Relaxed crystal structures

Ag2CuPO4 (P1), relaxed in r2SCAN+rVV10:
{"group": "P1", "cell": {"a": 4.91, "b": 4.924, "c": 5.145, "alpha": 64.19, "beta": 63.72, "gamma": 84.69}, "sites": [["Ag", "1a", 0, 0, 0], ["Ag", "1a", 0.2605, 0.8276, 0.4665], ["Cu", "1a", 0.3967, 0.6137, 0.0259], ["P", "1a", 0.7009, 0.2532, 0.5122], ["O", "1a", 0.0091, 0.4363, 0.3764], ["O", "1a", 0.4389, 0.3722, 0.7238], ["O", "1a", 0.6386, 0.2572, 0.2416], ["O", "1a", 0.7349, 0.918, 0.7214]]}

Ag2CuVO4 (I-4), relaxed in r2SCAN+rVV10:
{"group": "I-4", "cell": {"a": 5.011, "c": 8.553}, "sites": [["V", "2a", 0, 0, 0], ["Ag", "2b", 0, 0, 0.5], ["Cu", "2c", 0, 0.5, 0.25], ["Ag", "2d", 0, 0.5, 0.75], ["O", "8g", 0.172, 0.227, 0.1153]]}

Ag2CuVO4 (P1), relaxed in r2SCAN+rVV10:
{"group": "P1", "cell": {"a": 5.021, "b": 4.87, "c": 5.255, "alpha": 65.18, "beta": 64.37, "gamma": 84.79}, "sites": [["Ag", "1a", 0, 0, 0], ["Ag", "1a", 0.2239, 0.8, 0.4758], ["Cu", "1a", 0.3919, 0.5857, 0.0367], ["V", "1a", 0.6742, 0.2205, 0.5353], ["O", "1a", -0.0008, 0.4551, 0.3454], ["O", "1a", 0.3928, 0.3707, 0.754], ["O", "1a", 0.5842, 0.192, 0.2647], ["O", "1a", 0.736, 0.8646, 0.7738]]}

RbCuAl2Te4 (Ama2), relaxed in r2SCAN+rVV10:
{"group": "Ama2", "cell": {"a": 8.096, "b": 19.514, "c": 6.474}, "sites": [["Cu", "4a", 0, 0, 0], ["Al", "4b", 0.25, 0.0943, -0.0008], ["Al", "4b", 0.25, 0.0903, 0.5046], ["Te", "4b", 0.25, -0.0174, 0.2519], ["Te", "4b", 0.25, 0.1961, 0.2586], ["Te", "8c", 0.994, 0.1057, 0.7494], ["Rb", "4b", 0.25, 0.7911, 0.2568]]}

CsCuAl2Te4 (Ama2), relaxed in r2SCAN+rVV10:
{"group": "Ama2", "cell": {"a": 8.145, "b": 19.978, "c": 6.473}, "sites": [["Cu", "4a", 0, 0, 0], ["Al", "4b", 0.25, 0.0941, 0], ["Al", "4b", 0.25, 0.0907, 0.5064], ["Te", "4b", 0.25, -0.0141, 0.2526], ["Te", "4b", 0.25, 0.1937, 0.2591], ["Te", "8c", 0.9945, 0.104, 0.7513], ["Cs", "4b", 0.25, 0.7951, 0.2561]]}

Cu4MoO5 (I-4), relaxed in r2SCAN+rVV10:
{"group": "I-4", "cell": {"a": 7.686, "c": 4.399}, "sites": [["Mo", "2a", 0, 0, 0], ["O", "2c", 0, 0.5, 0.25], ["Cu", "8g", 0.3358, 0.0569, 0.4573], ["O", "8g", 0.1473, 0.1238, 0.2286]]}

Cu4WO5 (I-4), relaxed in r2SCAN+rVV10:
{"group": "I-4", "cell": {"a": 7.781, "c": 4.416}, "sites": [["W", "2a", 0, 0, 0], ["O", "2c", 0, 0.5, 0.25], ["Cu", "8g", 0.3378, 0.0541, 0.4583], ["O", "8g", 0.1504, 0.1164, 0.2282]]}

NaCuAl2Te4 (I-4), relaxed in r2SCAN+rVV10:
{"group": "I-4", "cell": {"a": 6.355, "c": 11.939}, "sites": [["Na", "2a", 0, 0, 0], ["Al", "2b", 0, 0, 0.5], ["Cu", "2c", 0, 0.5, 0.25], ["Al", "2d", 0, 0.5, 0.75], ["Te", "8g", 0.269, 0.2717, 0.1353]]}

KCuAl2Te4 (I-4), relaxed in r2SCAN+rVV10:
{"group": "I-4", "cell": {"a": 6.976, "c": 10.302}, "sites": [["K", "2a", 0, 0, 0], ["Al", "2b", 0, 0, 0.5], ["Cu", "2c", 0, 0.5, 0.25], ["Al", "2d", 0, 0.5, 0.75], ["Te", "8g", 0.291, 0.2861, 0.15]]}

NaCuInAlTe4 (I-4), relaxed in r2SCAN+rVV10:
{"group": "I-4", "cell": {"a": 6.488, "c": 12.038}, "sites": [["Na", "2a", 0, 0, 0], ["Al", "2b", 0, 0, 0.5], ["Cu", "2c", 0, 0.5, 0.25], ["In", "2d", 0, 0.5, 0.75], ["Te", "8g", 0.2568, 0.2863, 0.1298]]}

NaCuAl2Te4 (I-4), relaxed in r2SCAN:
{"group": "I-4", "cell": {"a": 6.387, "c": 11.992}, "sites": [["Na", "2a", 0, 0, 0], ["Al", "2b", 0, 0, 0.5], ["Cu", "2c", 0, 0.5, 0.25], ["Al", "2d", 0, 0.5, 0.75], ["Te", "8g", 0.2704, 0.2718, 0.1354]]}

NaCuAl2Te4 (C2/m), relaxed in r2SCAN+rVV10:
{"group": "C2/m", "cell": {"a": 14.859, "b": 8.307, "c": 7.806, "beta": 95.57}, "sites": [["Na", "4e", 0.25, 0.25, 0], ["Cu", "4i", 0.1575, 0, 0.5868], ["Al", "8j", 0.9143, 0.2497, 0.6216], ["Te", "4i", 0.1645, 0, 0.2477], ["Te", "4i", 0.6725, 0, 0.2612], ["Te", "8j", 0.9123, 0.2601, 0.2864]]}

NaCuAl2Te4 (Pc), relaxed in r2SCAN+rVV10:
{"group": "Pn", "cell": {"a": 8.907, "b": 7.536, "c": 7.221, "beta": 89.64}, "sites": [["Na", "2a", 0, 0.8422, 0], ["Al", "2a", 0.5032, 0.8159, -0.0038], ["Cu", "2a", 0.2548, 0.3406, -0.0017], ["Al", "2a", 0.7502, 0.331, -0.0034], ["Te", "2a", -0.0004, 0.8422, 0.4123], ["Te", "2a", 0.5063, 0.7871, 0.36], ["Te", "2a", 0.2353, 0.3485, 0.3556], ["Te", "2a", 0.7691, 0.3447, 0.3607]]}

NaCuAl2Te4 (P21/m), relaxed in r2SCAN+rVV10:
{"group": "P2_1/m", "cell": {"a": 7.482, "b": 8.297, "c": 7.766, "beta": 95.83}, "sites": [["Na", "2b", 0.5, 0, 0], ["Cu", "2e", 0.3092, 0.25, 0.5744], ["Al", "4f", 0.8293, 0.0044, 0.6219], ["Te", "2e", 0.3104, 0.25, 0.2339], ["Te", "2e", 0.354, 0.75, 0.2693], ["Te", "4f", 0.826, 0.005, 0.2847]]}

NaCuAl2Te4 (C2/m), relaxed in r2SCAN+rVV10:
{"group": "C2/m", "cell": {"a": 15.532, "b": 8.292, "c": 7.482, "beta": 95.86}, "sites": [["Na", "4h", 0, 0.2578, 0.5], ["Cu", "4i", 0.2866, 0, 0.3088], ["Al", "8j", 0.3109, 0.2467, 0.8295], ["Te", "4i", 0.1164, 0, 0.3117], ["Te", "4i", 0.6357, 0, 0.3537], ["Te", "8j", 0.1423, 0.2451, 0.826]]}

NaCuAl2Te4 (Pmn21), relaxed in r2SCAN+rVV10:
{"group": "Pmn2_1", "cell": {"a": 8.526, "b": 7.801, "c": 7.26}, "sites": [["Na", "2a", 0, 0.8464, 0], ["Cu", "2a", 0, 0.1858, 0.488], ["Al", "4b", 0.2528, 0.3439, 0.9841], ["Te", "2a", 0, 0.8535, 0.4074], ["Te", "2a", 0, 0.1964, 0.8436], ["Te", "4b", 0.2336, 0.3475, 0.3464]]}

NaCuAl2Te4 (C2/m), relaxed in r2SCAN:
{"group": "C2/m", "cell": {"a": 15.857, "b": 8.337, "c": 7.503, "beta": 95.71}, "sites": [["Na", "4h", 0, 0.2575, 0.5], ["Cu", "4i", 0.2861, 0, 0.3101], ["Al", "8j", 0.3105, 0.2466, 0.83], ["Te", "4i", 0.1191, 0, 0.3119], ["Te", "4i", 0.6366, 0, 0.3526], ["Te", "8j", 0.1451, 0.2454, 0.8252]]}

NaCuAl2Te4 (C2), relaxed in r2SCAN+rVV10:
{"group": "C2", "cell": {"a": 8.768, "b": 11.819, "c": 14.465, "beta": 106.99}, "sites": [["Na", "2a", 0, 0, 0], ["Na", "4c", 0.1412, 0.2632, 0.8406], ["Cu", "2b", 0, 0.7908, 0.5], ["Cu", "4c", 0.1623, 0.5406, 0.3352], ["Al", "2a", 0, 0.5446, 0], ["Al", "2b", 0, 0.2873, 0.5], ["Al", "4c", 0.1462, 0.7949, 0.8081], ["Al", "4c", 0.1799, 0.0378, 0.3574], ["Te", "4c", 0.0744, 0.6647, 0.6523], ["Te", "4c", 0.0765, 0.155, 0.6503], ["Te", "4c", 0.1086, 0.9115, 0.2028], ["Te", "4c", 0.1107, 0.4348, 0.1686], ["Te", "4c", 0.2233, 0.6683, 0.9642], ["Te", "4c", 0.244, 0.4105, 0.4863]]}
